Relaxed structures from a DFT study of interstitial Li in ZnO (P63mc)

They can include metastable forms and reference structures, such as a clean host or a free molecule. Learned potentials proposed many of the starting structures, and made any amorphous part.

A periodic cell (LiO70Zn70, charge +1), relaxed in HSE06:
141
Lattice="0 11.2562 -5.221 8.1234 -8.4421 -5.221 -8.1234 -8.4421 -5.221" pbc="T T T"
O 0.008 -9.38 -13.661
O 0.014 -3.751 -13.7
Zn 0.003 -7.499 -13.061
Zn -1.625 -4.661 -13.106
Zn 1.626 -4.698 -13.061
Zn -3.264 -1.889 -13.065
Zn 0.014 -1.889 -13.065
Zn 3.246 -1.858 -13.052
O 0 -13.12 -11.078
O 1.692 -10.353 -11.107
O 3.244 -7.51 -11.066
O 1.617 -4.7 -11.075
O -1.625 -4.614 -11.11
O -3.252 -1.861 -11.083
O 0.002 -1.861 -11.083
O 3.244 -1.868 -11.066
O 4.871 0.939 -11.064
O -4.858 0.958 -11.098
O 1.608 0.958 -11.098
O -1.625 -10.279 -11.042
O -3.22 -7.52 -11.046
O -0.03 -7.52 -11.045
O -1.625 0.933 -11.042
Zn 0.108 -9.44 -10.561
Zn -1.625 -6.442 -10.561
Zn 0 -15.003 -10.465
Zn -1.625 -12.188 -10.458
Zn 1.642 -12.222 -10.451
Zn 3.246 -3.753 -10.463
Zn -3.271 -3.725 -10.452
Zn 0.021 -3.725 -10.452
Zn -4.871 -0.917 -10.462
Zn 1.621 -0.917 -10.462
Zn -6.494 1.875 -10.451
Zn 3.244 1.875 -10.451
Zn 1.623 -6.571 -10.449
Zn -1.625 -0.956 -10.426
Zn 4.872 -0.936 -10.438
Zn -3.251 1.874 -10.415
Zn 0.001 1.873 -10.415
Zn 6.498 1.875 -10.446
Li -1.625 -8.443 -9.204
O -1.625 -12.224 -8.47
O 1.616 -12.17 -8.467
O 3.233 -9.379 -8.462
O -3.168 -9.333 -8.513
O -0.082 -9.333 -8.513
O -1.625 -6.663 -8.513
O -4.899 -6.557 -8.464
O 1.649 -6.557 -8.463
O 4.88 -6.564 -8.46
O -6.497 -3.757 -8.476
O -3.239 -3.776 -8.469
O -0.011 -3.776 -8.469
O 3.247 -3.757 -8.476
O 6.498 -3.741 -8.451
O -4.852 -0.936 -8.476
O -1.625 -0.945 -8.454
O 1.602 -0.936 -8.476
O -6.495 1.867 -8.46
O 3.244 1.868 -8.46
O 4.86 4.691 -8.479
O 4.865 -0.938 -8.44
O -3.247 1.879 -8.443
O -0.003 1.879 -8.443
O 6.498 1.883 -8.445
O -4.877 4.701 -8.44
O -1.625 4.697 -8.441
O 1.627 4.701 -8.441
Zn -4.842 -10.292 -7.859
Zn 1.592 -10.293 -7.859
Zn -1.625 -4.734 -7.858
Zn -6.469 -1.884 -7.883
Zn 3.219 -1.884 -7.883
Zn -1.625 -10.426 -7.759
Zn 4.868 -10.32 -7.832
Zn -3.341 -7.453 -7.753
Zn 0.09 -7.453 -7.754
Zn 3.271 -7.505 -7.834
Zn -4.881 -4.679 -7.837
Zn 1.631 -4.679 -7.837
Zn 4.873 -4.687 -7.846
Zn -3.242 -1.893 -7.837
Zn -0.008 -1.893 -7.837
Zn 6.498 -1.872 -7.838
Zn -4.869 0.932 -7.83
Zn -1.625 0.931 -7.822
Zn 1.619 0.932 -7.83
Zn 4.87 0.943 -7.841
Zn 3.247 3.745 -7.84
Zn -3.25 3.758 -7.822
Zn 0 3.758 -7.822
Zn -1.625 6.576 -7.819
Zn 1.627 6.584 -7.831
O -6.495 -7.504 -5.85
O 3.245 -7.504 -5.85
O -4.861 -4.705 -5.854
O -1.625 -4.717 -5.877
O 1.611 -4.705 -5.854
O 4.873 -4.678 -5.857
O -3.235 -1.892 -5.854
O -0.015 -1.892 -5.854
O 3.182 -1.911 -5.886
O 3.257 3.742 -5.854
O -3.253 -7.503 -5.815
O 0.003 -7.504 -5.815
O 6.498 -7.505 -5.848
O -1.625 0.932 -5.84
O 1.629 0.933 -5.845
O -3.248 3.753 -5.841
O -0.002 3.753 -5.841
O -1.625 6.573 -5.834
O 1.629 6.574 -5.845
O 0.003 9.381 -5.843
Zn 4.765 -0.998 -5.34
Zn -4.889 -6.564 -5.195
Zn -1.625 -6.564 -5.191
Zn 1.639 -6.564 -5.195
Zn 4.873 -6.561 -5.244
Zn -3.238 -3.765 -5.227
Zn -0.012 -3.765 -5.227
Zn 3.232 -3.78 -5.23
Zn -4.835 -0.94 -5.225
Zn -1.625 -0.943 -5.218
Zn 1.584 -0.94 -5.225
Zn -3.249 1.877 -5.225
Zn -0.002 1.877 -5.225
Zn 3.25 1.871 -5.228
Zn -1.625 4.693 -5.22
Zn 1.628 4.689 -5.242
Zn 0.002 7.506 -5.217
O -3.249 -3.751 -3.242
O -0.002 -3.751 -3.242
O 3.257 -3.728 -3.246
O -1.625 -0.943 -3.232
O 1.64 -0.937 -3.242
O -0.007 1.878 -3.239
Zn 0.005 -1.877 -2.611
Zn -1.625 0.934 -2.616
Zn 1.602 0.937 -2.613
Zn 0 3.756 -2.625

A periodic cell (LiO70Zn70, charge +1), relaxed in DD-r2SCAN (23.1% exact exchange):
141
Lattice="0 11.1744 -5.1763 8.0644 -8.3808 -5.1763 -8.0644 -8.3808 -5.1763" pbc="T T T"
O 0.015 -3.723 -13.582
O 0.009 -9.313 -13.536
Zn -1.613 -4.623 -12.998
Zn -3.241 -1.874 -12.955
Zn 0.014 -1.874 -12.955
Zn 0.002 -7.445 -12.944
Zn 1.614 -4.664 -12.949
Zn 3.222 -1.844 -12.939
O 0.001 -13.022 -10.981
O 1.688 -10.283 -11.013
O 3.219 -7.456 -10.968
O 1.603 -4.668 -10.978
O -1.614 -4.571 -11.017
O 3.221 -1.854 -10.967
O -3.229 -1.844 -10.988
O 0.002 -1.844 -10.988
O 4.835 0.931 -10.964
O -4.822 0.954 -11.001
O 1.596 0.953 -11.001
O -1.613 -10.197 -10.939
O -3.191 -7.468 -10.943
O -0.036 -7.468 -10.943
O -1.613 0.928 -10.946
Zn 0.117 -9.377 -10.472
Zn -1.614 -6.383 -10.472
Zn 0.001 -14.892 -10.377
Zn -1.613 -12.097 -10.369
Zn 1.633 -12.136 -10.361
Zn 1.608 -6.525 -10.358
Zn -3.249 -3.693 -10.363
Zn 0.022 -3.694 -10.363
Zn 3.22 -3.727 -10.374
Zn -4.836 -0.907 -10.373
Zn 1.609 -0.908 -10.373
Zn -6.446 1.862 -10.36
Zn 3.22 1.862 -10.36
Zn 6.451 1.862 -10.352
Zn -1.613 -0.947 -10.338
Zn 4.836 -0.929 -10.343
Zn -3.226 1.86 -10.323
Zn -0.001 1.86 -10.323
Li -1.614 -8.382 -9.166
O -1.613 -12.134 -8.397
O 1.605 -12.08 -8.392
O -3.146 -9.266 -8.443
O -0.081 -9.266 -8.443
O 3.21 -9.312 -8.387
O -1.614 -6.614 -8.443
O -4.862 -6.512 -8.389
O 1.635 -6.512 -8.389
O 4.844 -6.517 -8.383
O -6.448 -3.732 -8.403
O -3.215 -3.749 -8.396
O -0.012 -3.749 -8.396
O 3.221 -3.732 -8.403
O 6.451 -3.712 -8.373
O -4.814 -0.928 -8.403
O -1.613 -0.937 -8.38
O 1.587 -0.928 -8.403
O 4.829 -0.932 -8.36
O -6.448 1.853 -8.383
O -3.223 1.866 -8.365
O -0.004 1.866 -8.366
O 3.221 1.853 -8.383
O 6.451 1.87 -8.366
O -4.841 4.667 -8.364
O -1.613 4.664 -8.363
O 1.614 4.667 -8.364
O 4.822 4.658 -8.406
Zn -4.804 -10.215 -7.793
Zn 1.577 -10.215 -7.793
Zn 4.832 -10.245 -7.761
Zn 3.246 -7.451 -7.766
Zn -1.613 -4.703 -7.792
Zn 4.837 -4.652 -7.779
Zn -4.844 -4.647 -7.769
Zn 1.617 -4.647 -7.77
Zn -6.418 -1.872 -7.818
Zn -3.217 -1.881 -7.769
Zn -0.01 -1.881 -7.769
Zn 3.192 -1.872 -7.818
Zn 6.451 -1.857 -7.765
Zn -4.833 0.925 -7.761
Zn -1.613 0.923 -7.753
Zn 1.606 0.925 -7.761
Zn 4.835 0.936 -7.768
Zn -3.226 3.731 -7.753
Zn -0.001 3.731 -7.753
Zn 3.223 3.717 -7.773
Zn 1.615 6.537 -7.762
Zn -1.613 -10.344 -7.697
Zn -3.31 -7.402 -7.69
Zn 0.083 -7.402 -7.69
Zn -1.613 6.529 -7.748
O -3.227 -7.45 -5.763
O 0.001 -7.451 -5.763
O 6.451 -7.45 -5.793
O -6.448 -7.45 -5.797
O 3.221 -7.45 -5.797
O -4.823 -4.674 -5.802
O -1.613 -4.685 -5.826
O 1.596 -4.674 -5.802
O 4.837 -4.641 -5.805
O -3.21 -1.881 -5.802
O -0.017 -1.881 -5.802
O 3.149 -1.902 -5.837
O -1.613 0.924 -5.786
O 1.618 0.925 -5.791
O -3.225 3.725 -5.786
O -0.002 3.725 -5.786
O 3.235 3.713 -5.802
O -1.613 6.526 -5.778
O 1.617 6.527 -5.791
O 0.002 9.312 -5.788
Zn 4.72 -0.996 -5.296
Zn 4.837 -6.511 -5.201
Zn 3.204 -3.755 -5.185
Zn -3.213 -3.739 -5.182
Zn -0.014 -3.739 -5.182
Zn -4.795 -0.934 -5.178
Zn -1.613 -0.937 -5.17
Zn 1.568 -0.934 -5.178
Zn -3.226 1.862 -5.179
Zn -0.001 1.862 -5.179
Zn 3.23 1.856 -5.182
Zn -1.613 4.659 -5.172
Zn 1.618 4.654 -5.198
Zn 0.002 7.451 -5.167
Zn -4.851 -6.519 -5.149
Zn -1.613 -6.517 -5.144
Zn 1.624 -6.519 -5.149
O -3.225 -3.724 -3.211
O -0.002 -3.723 -3.211
O 3.232 -3.699 -3.216
O -1.613 -0.938 -3.199
O 1.628 -0.931 -3.21
O -0.007 1.864 -3.207
Zn 0.006 -1.864 -2.585
Zn -1.613 0.926 -2.591
Zn 1.592 0.93 -2.59
Zn 0.001 3.729 -2.603

A periodic cell (LiO70Zn70, charge +1), relaxed in r2SCAN:
141
Lattice="0 11.2083 -5.2113 8.0889 -8.4062 -5.2113 -8.0889 -8.4062 -5.2113" pbc="T T T"
O 0.016 -3.734 -13.678
O 0.009 -9.34 -13.631
Zn -1.618 -4.636 -13.085
Zn 0.002 -7.467 -13.026
Zn 1.619 -4.678 -13.034
Zn -3.252 -1.879 -13.04
Zn 0.015 -1.879 -13.04
Zn 3.232 -1.848 -13.023
O 0 -13.062 -11.059
O 1.699 -10.317 -11.093
O 1.608 -4.682 -11.056
O -1.619 -4.578 -11.096
O -3.239 -1.848 -11.065
O 0.003 -1.848 -11.065
O -4.839 0.957 -11.079
O 1.602 0.956 -11.078
O -1.618 -10.227 -11.014
O -3.2 -7.492 -11.018
O -0.037 -7.492 -11.018
O 3.229 -7.478 -11.045
O 3.231 -1.86 -11.044
O -1.618 0.931 -11.022
O 4.851 0.934 -11.042
Zn 0.125 -9.41 -10.54
Zn -1.619 -6.395 -10.54
Zn 0.001 -14.937 -10.445
Zn 1.639 -12.176 -10.427
Zn -1.618 -12.132 -10.437
Zn 1.611 -6.546 -10.426
Zn -3.261 -3.703 -10.429
Zn 0.024 -3.703 -10.429
Zn 3.23 -3.739 -10.442
Zn -1.618 -0.951 -10.405
Zn -4.852 -0.909 -10.441
Zn 1.615 -0.91 -10.441
Zn 4.851 -0.932 -10.41
Zn -6.467 1.867 -10.426
Zn -3.237 1.864 -10.39
Zn 0.001 1.864 -10.39
Zn 3.23 1.867 -10.426
Zn 6.471 1.867 -10.419
Li -1.618 -8.408 -9.229
O -1.618 -12.173 -8.458
O 1.611 -12.117 -8.452
O -3.157 -9.295 -8.502
O -0.079 -9.295 -8.502
O -1.618 -6.632 -8.502
O -3.225 -3.76 -8.455
O -0.012 -3.76 -8.456
O -6.468 -3.744 -8.463
O 3.232 -3.744 -8.463
O -4.828 -0.931 -8.463
O 1.591 -0.931 -8.463
O 4.836 4.673 -8.467
O 3.22 -9.34 -8.446
O -4.878 -6.53 -8.45
O 1.642 -6.53 -8.45
O 4.86 -6.536 -8.444
O 6.471 -3.722 -8.433
O -1.618 -0.939 -8.439
O 4.844 -0.934 -8.42
O -6.468 1.858 -8.443
O -3.233 1.872 -8.425
O -0.003 1.872 -8.425
O 3.232 1.858 -8.443
O 6.471 1.876 -8.426
O -4.856 4.681 -8.423
O -1.618 4.679 -8.423
O 1.619 4.682 -8.424
Zn -6.438 -1.878 -7.87
Zn 3.201 -1.878 -7.87
Zn 4.846 -10.276 -7.811
Zn -4.816 -10.244 -7.843
Zn 1.58 -10.244 -7.843
Zn 3.256 -7.474 -7.815
Zn -4.859 -4.66 -7.819
Zn -1.618 -4.72 -7.842
Zn 1.622 -4.66 -7.819
Zn 4.852 -4.666 -7.829
Zn -3.227 -1.887 -7.819
Zn -0.01 -1.887 -7.819
Zn 6.471 -1.862 -7.811
Zn -4.848 0.928 -7.811
Zn -1.618 0.926 -7.803
Zn 1.611 0.928 -7.811
Zn 4.85 0.939 -7.815
Zn -3.235 3.742 -7.803
Zn -0.001 3.743 -7.803
Zn 3.233 3.728 -7.823
Zn -1.618 6.55 -7.798
Zn 1.62 6.558 -7.812
Zn -1.618 -10.379 -7.744
Zn -3.323 -7.423 -7.736
Zn 0.087 -7.423 -7.737
O -1.618 -4.698 -5.869
O 3.153 -1.911 -5.882
O -6.467 -7.473 -5.839
O -3.237 -7.473 -5.803
O 0.001 -7.474 -5.804
O 3.231 -7.473 -5.839
O 6.471 -7.474 -5.836
O -4.837 -4.689 -5.844
O 1.6 -4.689 -5.845
O 4.852 -4.655 -5.847
O -3.218 -1.887 -5.845
O -0.018 -1.887 -5.845
O -1.618 0.927 -5.828
O 1.623 0.928 -5.834
O -3.234 3.736 -5.828
O -0.003 3.736 -5.829
O 3.244 3.724 -5.845
O -1.618 6.545 -5.821
O 1.621 6.546 -5.833
O 0.002 9.34 -5.83
Zn 4.728 -1.003 -5.329
Zn -4.867 -6.539 -5.181
Zn -1.618 -6.536 -5.176
Zn 1.63 -6.539 -5.181
Zn 4.852 -6.531 -5.234
Zn -3.222 -3.751 -5.214
Zn -0.015 -3.751 -5.214
Zn 3.214 -3.77 -5.216
Zn -4.807 -0.936 -5.209
Zn -1.618 -0.939 -5.202
Zn 1.571 -0.936 -5.209
Zn -3.236 1.868 -5.211
Zn -0.001 1.868 -5.211
Zn 3.24 1.861 -5.215
Zn -1.618 4.674 -5.203
Zn 1.622 4.667 -5.231
Zn 0.001 7.474 -5.199
O -3.234 -3.735 -3.236
O -0.002 -3.734 -3.236
O 3.241 -3.71 -3.241
O -1.618 -0.941 -3.224
O 1.632 -0.934 -3.235
O -0.007 1.87 -3.232
Zn 0.006 -1.87 -2.6
Zn -1.618 0.928 -2.606
Zn 1.596 0.932 -2.604
Zn 0.001 3.74 -2.617
